Relaxed structures from a DFT study of Sn on Al's site in YAl3N4 (Cm)

They can include metastable forms and reference structures, such as a clean host or a free molecule. Learned potentials proposed many of the starting structures, and made any amorphous part.

A periodic cell (Al26N36SnY9, charge -2, atomic moments summing to 0.5 μB), relaxed in r2SCAN:
72
Lattice="0 -9.8123 0 9.1326 0 5.0285 -8.6343 -4.9061 5.0669" pbc="T T T"
Y -0.018 -9.81 0.092
N 0.135 -4.907 1.272
N 0.149 -8.142 1.399
N 0.149 -1.668 1.398
Al 1.826 -4.902 2.047
Al 1.895 -8.136 2.096
Al 1.893 -1.665 2.094
Al -1.503 -8.114 2.285
Al -1.504 -1.7 2.285
Al -1.342 -4.909 2.407
N -2.017 -9.812 2.739
N 4.713 -8.186 3.35
N 4.713 -1.627 3.348
N -1.237 -6.546 3.363
N -1.24 -3.272 3.356
N 4.677 -4.905 3.465
N 1.526 -8.012 3.947
N 1.189 -4.895 3.897
N 1.512 -1.77 3.948
N -4.636 -9.812 4.032
N -4.582 -6.523 3.98
N -4.578 -3.29 3.981
Al 6.303 -8.149 4.388
Al 0.39 -6.57 4.416
Al 0.382 -3.225 4.418
Al 6.302 -1.666 4.388
Al -5.461 -11.454 4.521
Al -5.462 -8.173 4.52
Al -5.502 -4.905 4.501
Al 6.299 -4.908 4.472
Sn 0.292 -9.811 4.647
Y -2.569 -9.817 4.942
Y 3.096 -4.912 4.99
Y -2.633 -13.039 5.06
Y 3.394 -8.173 5.134
Y -2.639 -6.581 5.059
Y 3.391 -1.651 5.129
N 5.877 -8.001 6.292
N 5.879 -1.818 6.292
N -2.584 -11.393 6.42
N -2.575 -8.233 6.413
N 3.306 -6.472 6.413
N -2.543 -4.906 6.368
N 3.306 -3.351 6.41
N -5.812 -11.429 6.517
N 3.445 -9.821 6.485
N -5.811 -8.19 6.518
N 0.093 -6.544 6.532
N -5.828 -4.903 6.504
N 6.022 -4.91 6.489
N 0.092 -3.271 6.534
N 0.212 -9.816 6.981
Al 5.024 -6.474 7.106
Al 5.026 -3.343 7.106
Al -0.872 -11.419 7.166
Al 5.268 -9.816 7.177
Al -0.868 -8.208 7.168
Al -0.856 -4.907 7.152
Al -4.066 -11.423 7.497
Al -4.061 -8.202 7.492
Al 1.86 -6.528 7.529
Al -4.052 -4.906 7.457
Al 1.86 -3.292 7.529
Al 2.012 -9.818 7.647
N 2.085 -11.509 8.543
N 2.083 -8.125 8.542
N 1.975 -4.91 8.553
N -1.441 -11.446 9.013
N -1.441 -8.181 9.012
N -1.423 -4.907 9.016
Y 0.511 -11.466 10.046
Y 0.51 -8.158 10.05

A periodic cell (Al26N36SnY9, charge +1), relaxed in HSE06:
72
Lattice="0 -9.8123 0 9.1326 0 5.0285 -8.6343 -4.9061 5.0669" pbc="T T T"
N 0.145 -4.908 1.329
N 0.141 -8.179 1.357
N 0.141 -1.636 1.356
Al 1.877 -8.155 2.039
Al 1.877 -1.657 2.038
Al 1.853 -4.906 2.066
Al -1.387 -8.144 2.4
Al -1.339 -4.908 2.438
Al -1.386 -1.672 2.401
N -1.334 -9.814 3.379
N 4.724 -8.178 3.403
N -1.224 -6.546 3.429
N 4.706 -4.907 3.424
N -1.223 -3.27 3.429
N 4.724 -1.636 3.402
N -4.685 -9.811 3.936
N 1.362 -8.074 3.928
N 1.287 -4.905 3.939
N 1.362 -1.735 3.927
N -4.631 -6.538 3.966
N -4.63 -3.272 3.966
Al 6.33 -8.181 4.432
Al 6.33 -1.629 4.432
Al -5.534 -11.462 4.47
Sn 0.404 -9.812 4.505
Al -5.535 -8.161 4.469
Al 0.386 -6.496 4.459
Al -5.524 -4.905 4.464
Al 6.317 -4.906 4.456
Al 0.386 -3.314 4.459
Y -2.796 -9.814 5.045
Y 3.284 -8.161 5.046
Y -2.705 -6.541 5.05
Y 3.208 -4.907 5.031
Y -2.705 -3.27 5.049
Y 3.284 -1.656 5.045
Y -8.632 -11.453 5.065
Y -8.632 -8.175 5.066
Y -8.62 -4.907 5.072
N -2.559 -11.436 6.379
N 3.329 -9.815 6.36
N -2.56 -8.19 6.378
N 3.353 -6.53 6.384
N -2.558 -4.906 6.384
N 3.353 -3.286 6.383
N -5.808 -11.441 6.504
N -5.808 -8.183 6.504
N 5.993 -8.173 6.472
N 0.099 -6.544 6.496
N -5.822 -4.906 6.516
N 6.026 -4.906 6.493
N 0.099 -3.268 6.496
N 5.994 -1.639 6.472
N 0.103 -9.811 6.623
Al 5.042 -9.812 7.112
Al 5.053 -6.524 7.128
Al -0.859 -4.906 7.133
Al 5.053 -3.288 7.128
Al -0.882 -11.474 7.164
Al -0.883 -8.149 7.164
Al -4.035 -11.446 7.5
Al 1.925 -9.814 7.548
Al -4.035 -8.181 7.5
Al 1.872 -6.538 7.489
Al -4.038 -4.907 7.492
Al 1.872 -3.277 7.489
N 1.99 -11.464 8.487
N 1.989 -8.164 8.487
N 1.987 -4.908 8.48
N -1.426 -11.449 9.014
N -1.426 -8.173 9.015
N -1.408 -4.905 9.006

A periodic cell (Al26N36SnY9, charge -1), relaxed in HSE06:
72
Lattice="0 -9.8123 0 9.1326 0 5.0285 -8.6343 -4.9061 5.0669" pbc="T T T"
Y -0.016 -9.811 0.091
N 0.134 -4.907 1.302
N 0.14 -8.148 1.407
N 0.137 -1.666 1.401
Al 1.888 -8.141 2.104
Al 1.839 -4.903 2.052
Al 1.881 -1.664 2.103
Al -1.515 -8.117 2.28
Al -1.517 -1.699 2.276
Al -1.334 -4.906 2.442
N -2.036 -9.814 2.772
N 4.714 -8.173 3.344
N 4.712 -1.639 3.347
N -1.236 -6.567 3.41
N 4.71 -4.907 3.442
N -1.237 -3.245 3.41
N 1.221 -4.899 3.91
N -4.665 -9.812 4.034
N 1.491 -8.04 3.98
N -4.603 -6.521 3.977
N -4.604 -3.292 3.974
N 1.47 -1.747 3.98
Al 6.31 -8.148 4.382
Al 0.401 -6.542 4.44
Al 0.399 -3.261 4.441
Al 6.308 -1.666 4.383
Al -5.486 -11.458 4.516
Al -5.486 -8.168 4.515
Al -5.528 -4.907 4.493
Al 6.319 -4.907 4.47
Sn 0.366 -9.794 4.616
Y -2.623 -9.814 4.924
Y 3.14 -4.913 4.981
Y -2.681 -13.071 5.06
Y 3.404 -8.171 5.134
Y -2.678 -6.557 5.062
Y 3.392 -1.65 5.127
N 5.881 -7.998 6.29
N 5.88 -1.819 6.29
N -2.533 -11.397 6.363
N -2.536 -8.231 6.366
N 3.305 -6.471 6.4
N -2.548 -4.908 6.38
N 3.302 -3.351 6.394
N -5.806 -11.436 6.528
N 3.444 -9.82 6.466
N -5.81 -8.184 6.528
N 0.093 -6.55 6.514
N -5.839 -4.905 6.515
N 6.032 -4.907 6.502
N 0.092 -3.264 6.514
N 0.23 -9.816 6.904
Al 5.019 -6.471 7.107
Al -0.854 -4.907 7.148
Al 5.017 -3.343 7.104
Al -0.848 -11.421 7.18
Al 5.26 -9.817 7.17
Al -0.85 -8.206 7.179
Al -4.025 -11.422 7.475
Al -4.028 -8.204 7.476
Al 1.86 -6.527 7.521
Al -4.056 -4.907 7.466
Al 1.86 -3.292 7.521
Al 2.015 -9.817 7.638
N 2.058 -11.507 8.542
N 2.057 -8.126 8.54
N 1.954 -4.909 8.546
N -1.422 -11.444 9.008
N -1.422 -8.181 9.007
N -1.413 -4.907 9.016
Y 0.514 -11.462 10.074
Y 0.514 -8.164 10.073

A periodic cell (Al26N36SnY9, charge -2, net moment 1 μB), relaxed in HSE06:
72
Lattice="0 -9.8123 0 9.1326 0 5.0285 -8.6343 -4.9061 5.0669" pbc="T T T"
Y -0.017 -9.813 0.059
N 0.138 -8.108 1.314
N 0.126 -4.908 1.267
N 0.136 -1.709 1.308
Al 1.875 -8.102 2.036
Al 1.835 -4.904 2.022
Al 1.869 -1.704 2.036
Al -1.474 -8.107 2.26
Al -1.475 -1.71 2.257
Al -1.348 -4.906 2.406
N -1.913 -9.814 2.797
N 4.667 -8.185 3.379
N -1.251 -6.553 3.393
N 4.685 -4.907 3.438
N -1.253 -3.258 3.394
N 4.664 -1.626 3.382
N 1.473 -7.93 3.857
N 1.208 -4.898 3.884
N 1.449 -1.853 3.858
N 7.125 -6.571 3.986
N -4.581 -6.512 3.971
N -4.583 -3.3 3.967
N 7.123 -3.242 3.983
N 7.193 -0.001 3.964
N -4.56 -9.812 4.084
Al 6.261 -8.169 4.431
Al 0.387 -6.524 4.387
Al 0.383 -3.278 4.39
Al 6.258 -1.646 4.431
Al -5.437 -11.446 4.516
Al -5.437 -8.179 4.518
Al -5.515 -4.907 4.483
Al 6.279 -4.907 4.483
Sn 0.562 -9.793 4.686
Y -2.506 -9.814 4.942
Y 3.118 -4.913 4.966
Y -2.675 -13.074 5.062
Y 3.285 -11.41 5.131
Y 3.297 -8.221 5.137
Y -2.671 -6.556 5.063
N 5.91 -8.022 6.34
N 5.91 -1.796 6.34
N -2.548 -11.407 6.377
N -2.551 -8.222 6.38
N 3.31 -6.485 6.371
N -2.569 -4.909 6.393
N 3.306 -3.335 6.364
N -5.785 -11.424 6.496
N 3.54 -9.82 6.549
N -5.788 -8.197 6.499
N 0.084 -6.557 6.538
N -5.853 -4.905 6.487
N 6.011 -4.907 6.496
N 0.083 -3.257 6.538
Al 5.019 -6.492 7.097
Al 5.016 -3.323 7.094
Al -0.894 -11.419 7.243
Al 5.318 -9.816 7.21
Al -0.895 -8.211 7.241
Al -0.871 -4.908 7.166
N 0.148 -9.816 7.296
Al -4.042 -11.429 7.488
Al -4.044 -8.196 7.49
Al 1.881 -6.529 7.517
Al -4.088 -4.907 7.476
Al 1.881 -3.287 7.516
Al 2.028 -9.815 7.648
N 2.124 -11.519 8.539
N 2.126 -8.112 8.539
N 1.972 -4.908 8.526
Y 0.493 -11.425 9.975
Y 0.491 -8.203 9.973

A periodic cell (Al26N36SnY9, charge -3), relaxed in HSE06:
72
Lattice="0 -9.8123 0 9.1326 0 5.0285 -8.6343 -4.9061 5.0669" pbc="T T T"
Y -0.024 -9.813 0.052
N 0.117 -4.909 1.24
N 0.138 -8.084 1.27
N 0.136 -1.732 1.264
Al 1.862 -8.089 2.018
Al 1.825 -4.905 2.001
Al 1.857 -1.721 2.018
Al -1.451 -8.101 2.249
Al -1.45 -1.718 2.248
Al -1.353 -4.908 2.385
N -1.87 -9.816 2.784
N 4.644 -8.192 3.392
N -1.258 -6.547 3.383
N 4.672 -4.909 3.435
N -1.259 -3.269 3.385
N 4.64 -1.622 3.395
N 1.465 -7.901 3.817
N 1.445 -1.889 3.816
N 1.189 -4.899 3.867
N 7.174 -9.812 3.973
N 7.079 -6.589 4.007
N -4.575 -6.508 3.968
N -4.576 -3.303 3.965
N 7.075 -3.222 4.004
N -4.502 -9.812 4.118
Al 0.382 -6.53 4.354
Al 0.38 -3.273 4.358
Al -5.417 -11.428 4.501
Al -5.417 -8.196 4.505
Al 6.235 -8.176 4.456
Al -5.514 -4.906 4.483
Al 6.264 -4.906 4.487
Al 6.232 -1.636 4.457
Sn 0.684 -9.797 4.809
Y -2.429 -9.814 4.944
Y 3.099 -4.912 4.954
Y -2.67 -13.069 5.063
Y -2.665 -6.559 5.063
Y 3.244 -11.371 5.151
Y 3.256 -8.256 5.157
N -2.56 -11.407 6.385
N -2.564 -8.221 6.386
N 5.936 -8.008 6.36
N 3.31 -6.481 6.362
N -2.583 -4.908 6.397
N 3.308 -3.336 6.354
N 5.938 -1.808 6.361
N -5.784 -11.42 6.479
N -5.785 -8.203 6.483
N -5.858 -4.905 6.474
N 6.004 -4.907 6.495
N 0.074 -13.064 6.566
N 3.65 -9.817 6.589
N 0.074 -6.558 6.566
Al 5.02 -6.495 7.091
Al 5.018 -3.319 7.087
Al 5.372 -9.815 7.23
Al -0.885 -4.906 7.177
Al -0.925 -11.406 7.276
Al -0.927 -8.219 7.273
Al -4.057 -11.434 7.491
N 0.088 -9.812 7.527
Al -4.058 -8.194 7.493
Al 1.887 -6.532 7.514
Al -4.108 -4.909 7.485
Al 1.888 -3.287 7.512
Al 2.02 -9.815 7.568
N 2.155 -11.512 8.507
N 2.156 -8.12 8.51
N 1.976 -4.908 8.523
Y 0.489 -11.403 9.909
Y 0.484 -8.227 9.906

A periodic cell (Al26N36SnY9, net moment 1 μB), relaxed in HSE06:
72
Lattice="0 -9.8123 0 9.1326 0 5.0285 -8.6343 -4.9061 5.0669" pbc="T T T"
N 0.147 -8.142 1.313
N 0.145 -4.908 1.309
N 0.148 -1.671 1.313
Al 1.877 -8.138 2.025
Al 1.853 -4.905 2.048
Al 1.877 -1.671 2.026
Al -1.408 -8.134 2.332
Al -1.407 -1.688 2.332
Al -1.336 -4.911 2.425
N -1.418 -9.817 3.177
N 4.697 -8.189 3.397
N -1.224 -6.556 3.405
N 4.696 -4.909 3.435
N -1.224 -3.265 3.405
N 4.698 -1.631 3.398
N 1.371 -8.069 3.883
N 1.262 -4.902 3.921
N 1.371 -1.734 3.885
N -4.629 -9.81 3.959
N 7.156 -6.565 3.978
N -4.597 -6.527 3.968
N -4.596 -3.281 3.967
N 7.158 -3.244 3.977
Al 6.297 -8.187 4.441
Al 0.391 -6.517 4.433
Al 0.391 -3.289 4.433
Al 6.298 -1.622 4.441
Al -5.485 -11.464 4.497
Sn 0.313 -9.808 4.481
Al -5.486 -8.158 4.496
Al -5.507 -4.904 4.468
Al 6.299 -4.905 4.473
Y -2.7 -9.815 5.014
Y 3.181 -4.909 5.018
Y 3.263 -8.174 5.055
Y -2.673 -6.545 5.054
Y -8.62 -4.906 5.073
Y -2.674 -3.269 5.054
Y 3.265 -1.641 5.054
N -2.562 -11.426 6.385
N 3.338 -9.815 6.395
N -2.563 -8.201 6.385
N 5.958 -8.151 6.441
N 3.346 -6.523 6.377
N -2.559 -4.907 6.39
N 3.346 -3.294 6.375
N 5.959 -1.662 6.441
N -5.791 -11.435 6.505
N -5.792 -8.187 6.504
N 0.099 -6.552 6.512
N -5.831 -4.905 6.493
N 6.022 -4.906 6.496
N 0.099 -3.258 6.512
N 0.118 -9.812 7
Al 5.072 -9.813 7.124
Al 5.048 -6.518 7.12
Al -0.856 -4.905 7.141
Al 5.048 -3.294 7.119
Al -0.892 -11.442 7.204
Al -0.892 -8.181 7.203
Al -4.04 -11.443 7.504
Al -4.039 -8.189 7.503
Al 1.883 -6.541 7.502
Al -4.058 -4.91 7.482
Al 1.884 -3.28 7.501
Al 1.943 -9.817 7.612
N 2.067 -11.494 8.518
N 2.066 -8.139 8.518
N 2 -4.91 8.487
N -1.419 -4.904 9.012
Y 0.498 -11.432 10.036
Y 0.499 -8.193 10.037

A periodic cell (Al26N36SnY9, charge +1), relaxed in DD-RSH-CAM:
72
Lattice="0 -9.8123 0 9.1326 0 5.0285 -8.6343 -4.9061 5.0669" pbc="T T T"
N 0.143 -4.908 1.327
N 0.139 -8.179 1.354
N 0.139 -1.636 1.353
Al 1.872 -8.155 2.039
Al 1.872 -1.657 2.039
Al 1.848 -4.906 2.065
Al -1.383 -8.144 2.401
Al -1.335 -4.908 2.438
Al -1.382 -1.672 2.402
N -1.332 -9.814 3.38
N 4.727 -8.178 3.405
N -1.221 -6.546 3.43
N 4.708 -4.907 3.425
N -1.221 -3.27 3.43
N 4.727 -1.636 3.404
N -4.683 -9.81 3.937
N 1.362 -8.073 3.928
N 1.286 -4.905 3.939
N 1.362 -1.736 3.927
N -4.631 -6.538 3.966
N -4.63 -3.272 3.966
Al 6.33 -8.181 4.43
Al 6.33 -1.63 4.429
Al -5.534 -11.462 4.468
Sn 0.405 -9.812 4.506
Al -5.535 -8.161 4.467
Al 0.386 -6.496 4.456
Al -5.525 -4.905 4.462
Al 6.316 -4.906 4.453
Al 0.386 -3.314 4.456
Y -2.796 -9.815 5.044
Y 3.284 -8.161 5.045
Y -2.705 -6.541 5.049
Y 3.208 -4.907 5.03
Y -2.705 -3.271 5.048
Y 3.284 -1.656 5.044
Y -8.62 -4.907 5.071
N -2.561 -11.436 6.377
N 3.329 -9.815 6.359
N -2.561 -8.19 6.377
N 3.352 -6.53 6.381
N -2.56 -4.906 6.382
N 3.352 -3.286 6.381
N -5.811 -11.442 6.508
N -5.811 -8.182 6.507
N 5.993 -8.173 6.476
N 0.098 -6.544 6.499
N -5.824 -4.906 6.521
N 6.024 -4.906 6.497
N 0.098 -3.268 6.499
N 5.994 -1.639 6.476
N 0.101 -9.811 6.625
Al 5.039 -9.812 7.113
Al 5.049 -6.524 7.127
Al -0.864 -4.906 7.133
Al 5.049 -3.288 7.127
Al -0.887 -11.474 7.163
Al -0.888 -8.149 7.163
Al -4.032 -11.446 7.501
Al 1.929 -9.814 7.548
Al -4.032 -8.181 7.501
Al 1.877 -6.538 7.49
Al -4.034 -4.907 7.494
Al 1.877 -3.277 7.491
N 1.993 -11.463 8.488
N 1.992 -8.165 8.487
N 1.99 -4.908 8.482
N -1.426 -11.449 9.013
N -1.426 -8.173 9.014
N -1.408 -4.905 9.005
Y 0.501 -11.454 10.092
Y 0.501 -8.175 10.092

A periodic cell (Al26N36SnY9, charge -1), relaxed in DD-RSH-CAM:
72
Lattice="0 -9.8123 0 9.1326 0 5.0285 -8.6343 -4.9061 5.0669" pbc="T T T"
Y -0.014 -9.811 0.084
N 0.133 -4.907 1.302
N 0.136 -8.151 1.403
N 0.134 -1.663 1.397
Al 1.883 -8.142 2.103
Al 1.836 -4.904 2.052
Al 1.876 -1.664 2.102
Al -1.515 -8.121 2.28
Al -1.516 -1.694 2.277
Al -1.332 -4.906 2.442
N -2.044 -9.814 2.775
N 4.718 -8.173 3.346
N 4.716 -1.638 3.349
N -1.234 -6.567 3.409
N 4.711 -4.907 3.443
N -1.235 -3.244 3.409
N 1.223 -4.9 3.911
N -4.668 -9.812 4.035
N 1.49 -8.039 3.979
N -4.602 -6.522 3.976
N -4.603 -3.29 3.974
N 1.471 -1.749 3.979
Al 6.309 -8.147 4.382
Al 0.401 -6.542 4.434
Al 0.399 -3.262 4.435
Al 6.307 -1.667 4.383
Al -5.488 -11.458 4.513
Al -5.489 -8.168 4.512
Al -5.526 -4.907 4.491
Al 6.318 -4.907 4.466
Sn 0.374 -9.796 4.623
Y -2.631 -9.814 4.929
Y 3.14 -4.912 4.982
Y -2.68 -13.071 5.058
Y 3.404 -8.17 5.132
Y -2.678 -6.558 5.06
Y 3.393 -1.651 5.126
N 5.883 -7.997 6.291
N 5.882 -1.819 6.292
N -2.534 -11.399 6.364
N -2.538 -8.229 6.367
N 3.306 -6.472 6.398
N -2.549 -4.908 6.376
N 3.304 -3.349 6.393
N -5.809 -11.438 6.531
N 3.441 -9.82 6.464
N -5.812 -8.184 6.531
N 0.093 -6.55 6.519
N -5.839 -4.905 6.519
N 6.029 -4.907 6.504
N 0.091 -3.264 6.519
N 0.229 -9.816 6.905
Al 5.018 -6.472 7.105
Al -0.859 -4.907 7.148
Al 5.016 -3.342 7.102
Al -0.852 -11.422 7.182
Al 5.259 -9.816 7.172
Al -0.854 -8.205 7.182
Al -4.023 -11.423 7.477
Al -4.025 -8.202 7.478
Al 1.867 -6.526 7.522
Al -4.05 -4.907 7.468
Al 1.867 -3.292 7.522
Al 2.016 -9.816 7.638
N 2.058 -11.505 8.543
N 2.058 -8.127 8.542
N 1.962 -4.909 8.545
N -1.422 -11.444 9.009
N -1.422 -8.181 9.008
N -1.414 -4.907 9.016
Y 0.513 -11.461 10.075
Y 0.513 -8.165 10.074

A periodic cell (Al26N36SnY9, charge -2, net moment 1 μB), relaxed in DD-RSH-CAM:
72
Lattice="0 -9.8123 0 9.1326 0 5.0285 -8.6343 -4.9061 5.0669" pbc="T T T"
Y -0.015 -9.813 0.052
N 0.134 -8.113 1.313
N 0.127 -4.908 1.267
N 0.133 -1.705 1.307
Al 1.872 -8.103 2.035
Al 1.833 -4.904 2.02
Al 1.865 -1.705 2.035
Al -1.476 -8.112 2.259
Al -1.477 -1.704 2.256
Al -1.346 -4.906 2.405
N -1.926 -9.814 2.799
N 4.672 -8.185 3.38
N -1.249 -6.553 3.39
N 4.685 -4.907 3.439
N -1.251 -3.258 3.391
N 4.669 -1.626 3.383
N 1.475 -7.931 3.856
N 1.21 -4.899 3.883
N 1.453 -1.855 3.857
N 7.192 -9.813 3.965
N 7.126 -6.57 3.986
N -4.579 -6.514 3.971
N -4.58 -3.298 3.968
N 7.124 -3.243 3.984
N -4.566 -9.812 4.085
Al 6.261 -8.166 4.43
Al 0.388 -6.524 4.375
Al 0.385 -3.279 4.377
Al 6.259 -1.649 4.431
Al -5.44 -11.446 4.514
Al -5.44 -8.178 4.516
Al -5.511 -4.907 4.483
Al 6.277 -4.907 4.481
Sn 0.564 -9.794 4.68
Y -2.516 -9.814 4.946
Y 3.118 -4.913 4.968
Y -2.672 -13.073 5.061
Y 3.289 -11.412 5.131
Y 3.3 -8.218 5.137
Y -2.669 -6.557 5.062
N 5.91 -8.019 6.34
N 5.91 -1.798 6.34
N -2.548 -11.408 6.379
N -2.552 -8.221 6.381
N 3.31 -6.485 6.371
N -2.569 -4.909 6.39
N 3.307 -3.334 6.365
N -5.787 -11.426 6.498
N 3.537 -9.819 6.547
N -5.79 -8.196 6.5
N 0.084 -6.556 6.547
N -5.85 -4.906 6.489
N 6.009 -4.907 6.497
N 0.082 -3.257 6.547
Al 5.017 -6.492 7.096
Al 5.015 -3.322 7.093
Al -0.897 -11.417 7.246
Al 5.313 -9.815 7.211
Al -0.898 -8.213 7.244
Al -0.875 -4.908 7.167
N 0.147 -9.816 7.293
Al -4.039 -11.43 7.49
Al -4.041 -8.195 7.491
Al 1.888 -6.529 7.52
Al -4.081 -4.907 7.478
Al 1.887 -3.287 7.519
Al 2.027 -9.815 7.649
N 2.123 -11.517 8.542
N 2.124 -8.112 8.541
N 1.982 -4.907 8.527
Y 0.492 -11.426 9.978
Y 0.49 -8.203 9.976

A periodic cell (Al26N36SnY9, charge -3), relaxed in DD-RSH-CAM:
72
Lattice="0 -9.8123 0 9.1326 0 5.0285 -8.6343 -4.9061 5.0669" pbc="T T T"
Y -0.021 -9.814 0.041
N 0.119 -4.909 1.237
N 0.134 -8.09 1.265
N 0.132 -1.727 1.261
Al 1.859 -8.09 2.013
Al 1.827 -4.905 1.993
Al 1.854 -1.721 2.012
Al -1.455 -8.107 2.244
Al -1.455 -1.711 2.243
Al -1.353 -4.908 2.378
N -1.887 -9.814 2.787
N 4.647 -8.193 3.396
N -1.256 -6.546 3.376
N 4.669 -4.908 3.436
N -1.257 -3.269 3.377
N 4.644 -1.62 3.397
N 1.464 -7.905 3.811
N 1.45 -1.892 3.809
N 1.197 -4.901 3.86
N 7.17 -9.812 3.98
N 7.075 -6.586 4.01
N -4.567 -6.511 3.969
N -4.568 -3.3 3.967
N 7.072 -3.225 4.007
N -4.508 -9.812 4.117
Al 0.385 -6.529 4.325
Al 0.383 -3.276 4.327
Al -5.418 -11.43 4.501
Al -5.419 -8.195 4.504
Al 6.234 -8.172 4.458
Al -5.504 -4.906 4.483
Al 6.259 -4.906 4.486
Al 6.231 -1.64 4.458
Sn 0.679 -9.801 4.796
Y -2.443 -9.813 4.951
Y 3.099 -4.911 4.962
Y -2.661 -13.068 5.064
Y -2.657 -6.56 5.064
Y 3.247 -11.377 5.152
Y 3.255 -8.25 5.157
N -2.56 -11.408 6.389
N -2.563 -8.219 6.389
N 5.935 -8.006 6.361
N 3.309 -6.481 6.364
N -2.581 -4.907 6.394
N 3.308 -3.335 6.358
N 5.936 -1.81 6.361
N -5.784 -11.422 6.481
N -5.785 -8.201 6.482
N -5.854 -4.906 6.474
N 6 -4.907 6.496
N 0.073 -13.065 6.587
N 3.645 -9.816 6.584
N 0.074 -6.557 6.589
Al 5.018 -6.495 7.09
Al 5.017 -3.318 7.087
Al 5.364 -9.815 7.229
Al -0.889 -4.906 7.185
Al -0.928 -11.404 7.284
Al -0.929 -8.221 7.281
Al -4.054 -11.436 7.494
N 0.09 -9.812 7.535
Al -4.055 -8.192 7.496
Al 1.893 -6.531 7.521
Al -4.1 -4.908 7.485
Al 1.893 -3.286 7.519
Al 2.021 -9.814 7.574
N 2.156 -11.51 8.513
N 2.156 -8.119 8.516
N 1.991 -4.907 8.527
Y 0.485 -11.402 9.908
Y 0.482 -8.227 9.906

A periodic cell (Al26N36SnY9, net moment 1 μB), relaxed in DD-RSH-CAM:
72
Lattice="0 -9.8123 0 9.1326 0 5.0285 -8.6343 -4.9061 5.0669" pbc="T T T"
N 0.146 -8.144 1.312
N 0.143 -4.908 1.307
N 0.147 -1.67 1.312
Al 1.874 -8.137 2.024
Al 1.849 -4.905 2.047
Al 1.874 -1.672 2.024
Al -1.404 -8.137 2.335
Al -1.402 -1.685 2.335
Al -1.333 -4.911 2.425
N -1.412 -9.817 3.183
N 4.702 -8.189 3.399
N -1.221 -6.556 3.406
N 4.698 -4.91 3.436
N -1.22 -3.265 3.406
N 4.703 -1.631 3.4
N 1.374 -8.068 3.881
N 1.263 -4.901 3.921
N 1.374 -1.736 3.882
N -4.631 -9.809 3.956
N 7.157 -6.564 3.977
N -4.598 -6.528 3.966
N -4.597 -3.28 3.965
N 7.158 -3.244 3.977
Al 6.298 -8.186 4.44
Al 0.393 -6.517 4.428
Al 0.392 -3.288 4.429
Al 6.299 -1.623 4.44
Al -5.488 -11.463 4.493
Sn 0.317 -9.808 4.476
Al -5.489 -8.159 4.493
Al -5.506 -4.904 4.466
Al 6.297 -4.905 4.471
Y -2.704 -9.815 5.017
Y 3.181 -4.909 5.017
Y 3.264 -8.172 5.053
Y -2.674 -6.545 5.053
Y -8.619 -4.906 5.071
Y -2.675 -3.269 5.053
Y 3.267 -1.642 5.053
N -2.566 -11.428 6.385
N 3.338 -9.815 6.392
N -2.566 -8.2 6.385
N 5.96 -8.151 6.445
N 3.345 -6.523 6.376
N -2.56 -4.907 6.388
N 3.346 -3.293 6.374
N 5.961 -1.662 6.445
N -5.793 -11.435 6.506
N -5.794 -8.187 6.505
N 0.098 -6.551 6.516
N -5.832 -4.905 6.496
N 6.02 -4.906 6.499
N 0.098 -3.258 6.517
N 0.114 -9.812 7.015
Al 5.069 -9.813 7.122
Al 5.045 -6.519 7.118
Al -0.861 -4.905 7.14
Al 5.045 -3.293 7.118
Al -0.898 -11.443 7.204
Al -0.898 -8.18 7.203
Al -4.039 -11.444 7.506
Al -4.038 -8.189 7.504
Al 1.888 -6.541 7.503
Al -4.054 -4.911 7.484
Al 1.89 -3.28 7.503
Al 1.947 -9.817 7.609
N 2.067 -11.492 8.518
N 2.066 -8.141 8.518
N 2.005 -4.91 8.488
N -1.42 -4.904 9.012
Y 0.498 -11.434 10.037
Y 0.498 -8.192 10.039
